Relaxed structures from a DFT study of the threading screw (c-type) dislocation in ZnO (P63mc)

They can include metastable forms and reference structures, such as a clean host or a free molecule. Learned potentials proposed many of the starting structures, and made any amorphous part.

A clean dipole's atoms and cell (336 O and 336 Zn atoms), relaxed in r2SCAN:
672
Lattice="17.82 -19.528 2.6512 20.9326 19.528 -2.7434 0 0 10.4225" pbc="T T T"
O 17.205 10.662 -1.467
O 23.637 10.736 -1.478
O 15.611 13.461 -1.501
O 25.265 13.532 -1.461
O 20.421 10.687 -1.393
O 18.811 13.49 -1.327
O 22.032 13.518 -1.321
O 23.644 16.32 -1.155
Zn 26.92 8.843 -1.113
O 20.411 16.309 -1.109
Zn 13.924 8.803 -1.042
Zn 25.225 6.145 -0.874
Zn 15.551 11.578 -0.925
Zn 25.301 11.631 -0.924
Zn 15.54 6.009 -0.8
Zn 17.168 8.798 -0.825
Zn 20.413 8.819 -0.759
Zn 23.642 8.872 -0.85
Zn 18.791 11.599 -0.768
Zn 22.033 11.628 -0.768
Zn 18.79 6.023 -0.66
Zn 22.034 6.046 -0.68
Zn 17.168 14.379 -0.707
Zn 23.67 14.403 -0.687
Zn 20.413 14.398 -0.624
Zn 17.168 3.236 -0.484
Zn 20.428 3.257 -0.421
Zn 18.783 17.177 -0.419
Zn 22.032 17.183 -0.407
O 4.309 3.276 -0.238
O 33.265 3.252 -0.218
Zn 18.837 0.484 -0.108
Zn 22.076 0.509 -0.07
Zn 25.325 0.579 -0.02
O 7.547 3.3 0.012
Zn 2.658 2.304 0.232
Zn 34.93 2.282 0.2
Zn 23.73 -2.257 0.341
O 31.658 6.049 0.251
Zn 13.957 -2.226 0.395
O 10.33 -0.054 0.433
Zn 31.696 2.226 0.381
Zn 5.896 2.284 0.36
O 30.043 3.264 0.362
O 9.204 6.008 0.426
O 28.647 -3.215 0.539
O 30.061 8.851 0.527
Zn 33.32 5.054 0.618
O 10.777 8.827 0.609
Zn 26.961 -2.117 0.664
Zn 9.144 2.454 0.698
O 10.915 3.204 0.672
O 28.447 6.029 0.687
O 30.195 -6.035 0.824
Zn 25.332 -5.041 0.777
Zn 7.483 5.125 0.802
Zn 12.375 -4.982 0.882
O 9.094 -3.112 0.866
O 12.398 6.014 0.861
O 13.984 8.818 0.938
O 26.849 8.851 0.871
O 7.537 -5.979 0.972
Zn 26.924 -7.883 1.07
Zn 10.742 -2.001 1.067
O 26.823 3.231 1.072
Zn 30.139 5.082 1.081
O 25.235 6.044 1.1
Zn 9.111 7.876 1.058
O 23.627 8.853 1.128
O 15.6 11.6 1.053
O 25.25 11.668 1.057
Zn 10.806 -7.852 1.155
Zn 28.503 -5.075 1.2
O 31.846 -3.262 1.156
O 15.585 5.986 1.181
O 17.199 8.797 1.153
O 20.417 8.818 1.22
O 18.808 11.627 1.21
O 22.022 11.649 1.21
Zn 28.569 2.301 1.329
O 13.965 3.151 1.315
Zn 10.733 5.056 1.282
O 18.812 5.99 1.32
O 22.04 6.005 1.3
Zn 28.518 7.893 1.311
O 17.202 14.438 1.273
O 23.64 14.458 1.293
Zn 30.132 -7.91 1.431
Zn 9.22 -5.016 1.373
O 5.949 -3.173 1.405
Zn 12.318 7.889 1.427
O 20.416 14.446 1.354
Zn 7.603 -7.873 1.518
O 35.005 -3.233 1.476
O 17.205 3.175 1.502
O 23.706 3.172 1.47
Zn 13.924 10.687 1.543
Zn 26.909 10.703 1.524
O 12.449 0.251 1.649
O 20.46 3.186 1.563
Zn 26.922 5.135 1.589
O 18.802 17.244 1.561
O 22.022 17.246 1.573
Zn 31.765 -5.172 1.659
Zn 30.113 -2.54 1.65
O 30.348 -0.538 1.652
O 33.439 -0.434 1.733
Zn 13.921 5.075 1.722
Zn 15.545 7.881 1.712
Zn 25.289 7.931 1.659
Zn 15.572 13.433 1.741
Zn 5.993 -5.106 1.839
O 7.405 -0.372 1.821
O 36.604 -0.425 1.808
O 15.633 0.361 1.814
Zn 12.315 2.168 1.813
Zn 22.052 7.9 1.841
Zn 17.181 10.662 1.767
Zn 20.423 10.684 1.84
Zn 23.67 10.715 1.758
Zn 25.297 13.501 1.768
O 1.055 -0.421 1.898
O 4.247 -0.413 1.859
O 18.884 0.393 1.868
O 22.165 0.396 1.906
Zn 23.69 5.104 1.905
Zn 18.801 7.883 1.857
Zn 18.798 13.467 1.905
Zn 22.043 13.485 1.914
Zn 7.628 -2.346 1.992
O 25.541 0.358 1.975
Zn 17.173 5.093 1.955
Zn 20.435 5.106 2.019
Zn 33.35 -2.37 2.103
Zn 25.384 2.346 2.129
Zn 20.409 16.258 2.124
Zn 23.652 16.264 2.078
Zn 4.352 -2.35 2.247
O 17.223 -2.405 2.207
O 20.5 -2.382 2.213
Zn 15.556 2.303 2.158
O 2.674 2.38 2.215
O 34.894 2.373 2.19
O 18.864 -16.249 2.33
O 23.772 -2.367 2.317
Zn 18.822 2.328 2.269
Zn 22.099 2.341 2.278
O 15.602 -16.256 2.371
O 13.944 -2.453 2.364
O 5.946 2.386 2.353
O 31.629 2.445 2.4
O 17.225 -13.479 2.548
O 18.862 -5.151 2.465
O 22.126 -5.134 2.529
Zn 38.204 0.451 2.543
Zn 31.973 0.558 2.463
O 20.489 -13.474 2.562
O 18.857 -10.698 2.633
O 17.23 -7.924 2.635
O 20.489 -7.915 2.625
O 15.601 -5.156 2.567
Zn 13.978 -0.464 2.559
Zn 17.249 -0.461 2.579
Zn 20.514 -0.444 2.61
Zn 23.82 -0.413 2.647
O 29.321 0.047 2.597
Zn 35.018 0.438 2.563
Zn 2.647 0.453 2.63
O 33.289 5.146 2.601
O 13.96 -13.488 2.685
O 23.742 -13.463 2.727
O 15.595 -10.702 2.708
O 22.115 -10.688 2.709
O 27.071 -2.299 2.664
Zn 5.773 0.442 2.674
Zn 8.6 0.75 2.706
O 9.177 2.54 2.688
O 13.974 -7.91 2.805
O 23.751 -7.907 2.767
O 25.383 -5.103 2.756
O 7.529 5.191 2.783
Zn 17.24 -17.225 2.871
O 12.353 -10.685 2.935
O 25.379 -10.703 2.932
O 12.328 -5.12 2.853
Zn 18.863 -3.228 2.924
Zn 27.237 -0.304 2.86
Zn 15.619 -3.227 3.021
Zn 22.119 -3.208 2.982
O 10.623 -2.285 3.049
Zn 4.27 3.249 2.98
Zn 33.306 3.233 3.038
O 9.168 7.882 3.04
Zn 18.854 -14.429 3.104
O 10.74 -7.875 3.138
O 26.982 -7.892 3.052
O 30.043 5.042 3.068
Zn 15.617 -14.44 3.157
Zn 22.089 -14.429 3.189
Zn 17.247 -6.027 3.183
Zn 20.483 -6.016 3.165
O 28.595 -5.076 3.189
Zn 25.367 -3.163 3.158
Zn 17.239 -11.633 3.256
Zn 20.473 -11.626 3.262
Zn 15.627 -8.83 3.339
Zn 18.862 -8.825 3.259
Zn 22.093 -8.813 3.326
Zn 23.716 -6.005 3.3
Zn 12.393 -3.206 3.332
O 28.296 2.257 3.263
Zn 7.452 3.317 3.279
O 10.794 5.029 3.274
O 28.453 7.869 3.297
Zn 14.008 -11.646 3.4
Zn 23.699 -11.614 3.418
O 30.194 -7.892 3.412
Zn 14.01 -6.014 3.359
O 9.116 -5.075 3.37
O 12.374 7.854 3.41
Zn 25.316 -8.827 3.541
O 7.524 -7.864 3.502
Zn 30.021 3.101 3.519
Zn 31.721 5.99 3.473
O 13.98 10.668 3.525
O 26.853 10.693 3.504
Zn 12.41 -8.825 3.584
Zn 26.909 -6.012 3.621
O 31.837 -5.148 3.64
O 30.291 -2.451 3.618
O 26.821 5.072 3.56
Zn 9.12 6.011 3.644
O 25.24 7.896 3.634
Zn 10.799 -11.639 3.693
O 13.985 5.028 3.707
O 15.587 7.854 3.693
O 17.208 10.663 3.745
O 23.645 10.713 3.735
O 15.606 13.463 3.72
O 25.266 13.53 3.748
Zn 10.822 -6.01 3.763
O 5.929 -5.032 3.824
Zn 28.476 -3.206 3.776
O 12.416 2.114 3.842
O 18.814 7.864 3.835
O 22.034 7.877 3.818
Zn 10.712 8.82 3.842
Zn 30.122 8.808 3.754
O 20.425 10.686 3.818
Zn 9.197 -8.825 3.926
Zn 28.522 -8.833 3.865
Zn 10.739 3.163 3.891
O 17.204 5.054 3.935
O 23.633 5.051 3.883
Zn 28.523 5.997 3.919
O 18.812 13.493 3.884
O 22.037 13.516 3.892
Zn 30.116 -6.03 4.038
O 7.521 -2.186 3.985
Zn 10.292 -0.729 4.039
O 20.427 5.067 3.996
Zn 9.146 -3.302 4.111
O 33.404 -2.269 4.089
O 15.615 2.24 4.141
O 25.234 2.211 4.099
Zn 12.319 6.005 4.09
Zn 26.916 8.815 4.107
O 20.411 16.314 4.104
O 23.658 16.33 4.059
Zn 7.59 -6.038 4.203
O 4.312 -2.263 4.229
O 18.836 2.274 4.247
Zn 13.93 8.804 4.169
Zn 30.428 -0.65 4.278
O 22.057 2.272 4.253
Zn 26.953 3.213 4.275
Zn 25.283 6.042 4.308
Zn 15.555 11.577 4.291
Zn 25.299 11.628 4.286
O 31.891 0.602 4.43
Zn 15.549 6.011 4.404
Zn 17.173 8.797 4.385
Zn 23.667 8.839 4.354
Zn 18.797 11.6 4.442
Zn 22.044 11.619 4.441
Zn 31.808 -3.376 4.453
O 14.154 -0.607 4.523
O 34.996 0.505 4.54
O 38.202 0.507 4.52
Zn 13.941 3.224 4.497
Zn 22.057 6.035 4.53
Zn 20.424 8.816 4.452
Zn 17.17 14.389 4.498
Zn 23.675 14.408 4.525
Zn 5.974 -3.242 4.64
O 17.311 -0.536 4.552
O 20.51 -0.512 4.585
O 23.739 -0.526 4.619
O 2.667 0.511 4.607
O 5.873 0.518 4.64
O 9.026 0.57 4.598
Zn 18.801 6.024 4.55
Zn 20.417 14.4 4.586
Zn 34.993 -3.276 4.691
Zn 17.195 3.247 4.737
Zn 23.703 3.261 4.717
Zn 20.448 3.26 4.792
Zn 18.78 17.179 4.801
Zn 22.037 17.186 4.804
O 17.232 -17.153 4.854
O 18.873 -3.277 4.904
O 27.043 -0.554 4.85
O 15.609 -3.29 4.999
O 22.133 -3.267 4.965
Zn 33.388 -0.511 5.026
Zn 12.624 0.498 4.978
Zn 15.7 0.47 5.038
O 4.31 3.278 4.959
O 33.232 3.263 5.027
O 15.603 -14.38 5.138
O 18.86 -14.376 5.084
O 20.499 -6.039 5.144
Zn 1.057 -0.488 5.14
Zn 4.26 -0.504 5.131
Zn 7.463 -0.517 5.112
Zn 36.601 -0.498 5.056
Zn 18.892 0.485 5.087
Zn 22.121 0.488 5.101
Zn 25.349 0.501 5.086
O 22.115 -14.368 5.17
O 17.236 -11.607 5.235
O 20.489 -11.596 5.241
O 18.865 -8.82 5.238
O 17.24 -6.05 5.162
O 25.368 -3.281 5.156
O 7.609 3.232 5.249
O 15.618 -8.845 5.319
O 22.119 -8.813 5.305
O 14.009 -6.11 5.34
O 23.753 -6.047 5.282
O 12.413 -3.469 5.29
O 13.977 -11.607 5.381
O 23.738 -11.583 5.396
Zn 17.246 -2.297 5.444
Zn 20.485 -2.29 5.441
Zn 2.66 2.308 5.44
Zn 34.913 2.291 5.402
O 25.376 -8.828 5.522
O 31.637 6.033 5.457
Zn 15.612 -16.294 5.595
Zn 18.856 -16.285 5.56
O 12.348 -8.837 5.567
O 27.006 -6.025 5.606
Zn 13.985 -2.297 5.567
Zn 23.713 -2.263 5.558
O 11.324 -0.913 5.559
Zn 31.646 2.246 5.621
Zn 5.896 2.288 5.564
O 29.886 3.176 5.56
O 9.192 6.016 5.627
O 10.733 -11.643 5.675
Zn 18.866 -5.082 5.696
O 30.053 8.858 5.736
Zn 17.239 -13.497 5.781
Zn 20.467 -13.484 5.793
O 28.591 -8.848 5.847
O 10.713 -6.042 5.752
Zn 15.636 -5.091 5.79
Zn 22.1 -5.076 5.755
O 28.66 -3.216 5.778
Zn 33.317 5.072 5.839
O 10.771 8.834 5.822
Zn 14.013 -13.5 5.915
Zn 15.633 -10.707 5.943
Zn 18.856 -10.685 5.866
Zn 22.08 -10.672 5.944
O 9.122 -8.841 5.908
Zn 17.248 -7.886 5.869
Zn 20.476 -7.875 5.858
Zn 26.884 -2.372 5.897
Zn 28.519 -0.123 5.908
O 10.849 3.172 5.897
O 28.423 6.044 5.901
Zn 23.675 -13.457 5.968
Zn 14.037 -7.938 6.048
Zn 23.709 -7.884 5.999
O 30.205 -6.043 6.024
Zn 25.309 -5.086 5.986
Zn 9.141 2.19 5.982
Zn 7.507 5.072 6.013
Zn 12.475 -5.218 6.147
O 9.062 -3.257 6.088
O 12.381 6.016 6.07
O 13.976 8.831 6.15
O 26.852 8.868 6.087
Zn 12.4 -10.715 6.164
Zn 25.326 -10.693 6.161
O 7.512 -6.03 6.183
O 26.725 3.294 6.248
Zn 30.105 5.055 6.229
Zn 26.929 -7.88 6.282
Zn 10.925 -2.706 6.269
O 30.317 -0.523 6.296
O 25.184 6.087 6.281
Zn 9.107 7.877 6.275
O 23.615 8.871 6.329
O 15.587 11.629 6.268
O 25.251 11.671 6.266
Zn 10.798 -7.915 6.364
Zn 28.532 -5.08 6.429
O 31.836 -3.284 6.424
O 15.602 6.03 6.384
O 17.199 8.823 6.363
O 20.413 8.83 6.43
O 18.807 11.635 6.42
O 22.019 11.657 6.418
O 14.028 3.26 6.477
Zn 10.702 5.055 6.472
O 18.808 6.01 6.529
O 22.024 6.025 6.509
Zn 28.518 7.902 6.539
O 17.203 14.437 6.476
O 23.643 14.461 6.503
Zn 30.135 -7.914 6.641
O 5.973 -3.158 6.623
Zn 12.31 7.894 6.638
O 20.416 14.449 6.563
Zn 7.588 -7.918 6.745
Zn 9.195 -5.146 6.659
O 35.007 -3.222 6.671
O 17.207 3.204 6.717
O 23.654 3.214 6.697
Zn 26.919 10.724 6.735
Zn 28.433 2.528 6.766
O 20.435 3.21 6.772
Zn 26.858 5.182 6.765
Zn 13.917 10.701 6.755
O 18.805 17.238 6.778
O 22.031 17.245 6.782
Zn 31.754 -5.19 6.906
Zn 30.158 -2.392 6.856
O 12.853 0.578 6.933
Zn 13.939 5.152 6.947
Zn 15.548 7.915 6.928
Zn 25.278 7.956 6.86
Zn 15.549 13.475 6.944
Zn 5.994 -5.097 7.047
O 33.292 -0.401 7.002
O 36.56 -0.42 7.034
O 15.757 0.403 7.013
O 25.151 0.368 7.049
Zn 12.35 2.43 7.05
Zn 22.048 7.915 7.049
Zn 17.172 10.689 6.977
Zn 23.667 10.726 6.966
Zn 25.3 13.502 6.98
O 1.052 -0.415 7.118
O 4.29 -0.397 7.105
O 7.549 -0.299 7.08
O 18.888 0.413 7.068
O 22.051 0.412 7.084
Zn 23.674 5.133 7.125
Zn 18.796 7.901 7.067
Zn 20.421 10.694 7.05
Zn 18.797 13.473 7.116
Zn 22.044 13.491 7.122
Zn 7.663 -2.297 7.191
Zn 17.171 5.116 7.17
Zn 20.425 5.123 7.23
Zn 33.359 -2.358 7.305
Zn 25.32 2.324 7.295
Zn 20.417 16.26 7.334
Zn 23.664 16.267 7.286
O 17.24 -2.395 7.43
O 20.489 -2.385 7.427
Zn 11.191 -0.323 7.444
Zn 15.547 2.332 7.361
O 2.653 2.386 7.421
O 34.894 2.375 7.385
O 18.86 -16.25 7.54
O 23.741 -2.384 7.548
Zn 4.372 -2.341 7.469
O 27.953 0.697 7.46
Zn 18.81 2.34 7.478
Zn 22.062 2.347 7.474
O 5.888 2.41 7.542
O 15.591 -16.254 7.577
O 13.974 -2.398 7.56
O 31.592 2.358 7.636
O 18.862 -5.163 7.677
O 22.119 -5.158 7.737
Zn 31.604 0.375 7.718
Zn 38.182 0.45 7.748
O 17.223 -13.482 7.761
O 20.491 -13.482 7.772
O 18.856 -10.706 7.845
O 17.227 -7.93 7.85
O 20.489 -7.931 7.838
O 15.603 -5.159 7.774
Zn 14.202 -0.453 7.839
Zn 17.305 -0.459 7.822
Zn 20.463 -0.452 7.84
Zn 34.93 0.438 7.751
Zn 2.664 0.458 7.834
Zn 5.896 0.461 7.847
O 33.289 5.128 7.818
O 13.957 -13.484 7.898
O 23.76 -13.491 7.946
O 15.593 -10.703 7.924
O 22.12 -10.707 7.922
O 26.97 -2.413 7.873
Zn 23.595 -0.437 7.914
O 13.972 -7.91 8.028
O 23.746 -7.928 7.979
O 25.358 -5.147 7.966
O 9.107 2.441 8.001
O 7.522 5.183 7.989
Zn 17.232 -17.22 8.083
O 12.342 -10.688 8.145
O 25.379 -10.703 8.142
O 12.369 -5.091 8.123
Zn 18.864 -3.246 8.138
Zn 26.535 -0.524 8.075
Zn 9.115 0.48 8.117
Zn 15.631 -3.235 8.206
Zn 22.086 -3.242 8.193
O 10.8 -2.273 8.198
Zn 33.294 3.19 8.214
Zn 4.241 3.253 8.201
O 30.099 5.188 8.209
Zn 18.854 -14.432 8.318
O 10.736 -7.858 8.344
O 26.986 -7.883 8.263
O 9.16 7.883 8.256
Zn 15.614 -14.441 8.371
Zn 22.092 -14.436 8.408
Zn 17.248 -6.034 8.395
Zn 20.477 -6.035 8.38
O 28.605 -5.029 8.413
Zn 7.418 3.279 8.438
Zn 17.237 -11.638 8.471
Zn 20.473 -11.635 8.475
Zn 18.859 -8.834 8.472
Zn 22.091 -8.834 8.541
Zn 23.695 -6.039 8.527
Zn 25.278 -3.249 8.451
O 10.776 5.048 8.461
O 28.466 7.911 8.517
Zn 14.002 -11.642 8.616
Zn 23.71 -11.634 8.627
Zn 15.628 -8.836 8.562
O 30.191 -7.869 8.623
Zn 14.039 -6.026 8.605
O 9.14 -4.984 8.63
Zn 12.473 -3.172 8.63
O 12.371 7.85 8.62
O 7.536 -7.834 8.724
O 28.359 2.858 8.699
O 26.761 5.259 8.737
Zn 31.774 6.067 8.688
O 13.975 10.668 8.735
O 26.867 10.725 8.715
Zn 12.399 -8.826 8.796
Zn 25.323 -8.828 8.752
Zn 26.925 -5.997 8.826
Zn 30.225 3.328 8.789
O 25.22 7.969 8.838
Zn 10.785 -11.647 8.897
O 31.806 -5.078 8.88
O 30.25 -2.147 8.856
O 13.977 5.028 8.932
Zn 9.1 6.008 8.859
O 15.583 7.852 8.908
Zn 10.819 -5.99 8.971
O 5.928 -5.041 9.027
Zn 28.511 -3.131 8.969
O 12.366 2.203 9.049
O 18.808 7.862 9.047
O 22.026 7.886 9.031
Zn 30.137 8.843 8.967
Zn 9.2 -8.817 9.144
Zn 28.524 -8.825 9.078
Zn 10.676 3.18 9.063
O 23.626 5.078 9.109
Zn 28.537 6.022 9.115
Zn 10.71 8.818 9.051
O 7.544 -2.209 9.175
O 17.194 5.051 9.152
O 20.417 5.066 9.21
Zn 30.108 -6.009 9.266
Zn 9.34 -3.105 9.282
O 33.434 -2.29 9.28
O 25.241 2.25 9.289
Zn 12.303 5.997 9.301
Zn 7.622 -5.988 9.415
O 4.333 -2.269 9.448
Zn 28.387 0.999 9.365
O 15.574 2.246 9.352
O 18.817 2.267 9.461
O 22.039 2.271 9.458
Zn 31.736 -3.244 9.593
Zn 26.752 3.491 9.556
O 31.803 0.489 9.746
O 35.006 0.516 9.727
O 38.212 0.507 9.725
Zn 13.897 3.215 9.747
Zn 6.004 -3.257 9.836
O 13.926 -0.524 9.777
O 17.216 -0.508 9.796
O 20.475 -0.502 9.819
O 2.68 0.515 9.811
O 5.922 0.531 9.834
Zn 34.997 -3.289 9.917
O 23.725 -0.473 9.892
Zn 23.672 3.269 9.905
Zn 30.103 -0.452 10.015
O 26.925 -0.448 10.002
O 17.221 -17.152 10.064
O 18.848 -3.263 10.118
Zn 12.23 0.486 10.112
O 22.136 -3.256 10.173
O 15.539 -3.244 10.193
Zn 33.408 -0.53 10.162
Zn 36.603 -0.493 10.248
O 9.114 0.55 10.193
O 18.85 -14.368 10.297
Zn 7.457 -0.588 10.263
Zn 1.069 -0.486 10.341
Zn 4.289 -0.489 10.298
Zn 15.566 0.483 10.266
O 15.6 -14.38 10.351
O 22.099 -14.362 10.386
O 17.223 -11.588 10.449
O 17.208 -6.02 10.375
O 20.492 -6.025 10.359
O 25.432 -3.223 10.423
O 20.48 -11.583 10.453
O 15.585 -8.798 10.54
O 18.852 -8.802 10.45
O 22.118 -8.8 10.519
O 23.765 -6.022 10.506
O 13.975 -11.6 10.595
O 23.732 -11.58 10.605
O 13.928 -5.982 10.581
O 12.181 -3.117 10.622
O 25.37 -8.827 10.732
Zn 17.212 -2.293 10.651
Zn 20.477 -2.294 10.658
Zn 15.602 -16.297 10.811
Zn 18.841 -16.281 10.771
O 12.349 -8.792 10.774
O 26.997 -6.035 10.807
O 10.758 -11.583 10.876
O 10.709 -5.99 10.947
Zn 18.853 -5.074 10.911
Zn 17.23 -13.483 10.991
Zn 20.456 -13.473 11.005
Zn 22.1 -5.065 10.974
Zn 15.613 -5.043 11.016
Zn 14.011 -13.499 11.126
Zn 18.849 -10.67 11.078
O 9.139 -8.805 11.123
O 28.589 -8.849 11.058
Zn 17.235 -7.863 11.082
Zn 20.472 -7.866 11.07
Zn 23.674 -13.461 11.167
Zn 15.621 -10.673 11.152
Zn 22.079 -10.664 11.153
Zn 23.713 -7.868 11.21
Zn 14.007 -7.841 11.252
Zn 12.42 -10.663 11.376
Zn 25.318 -10.692 11.372
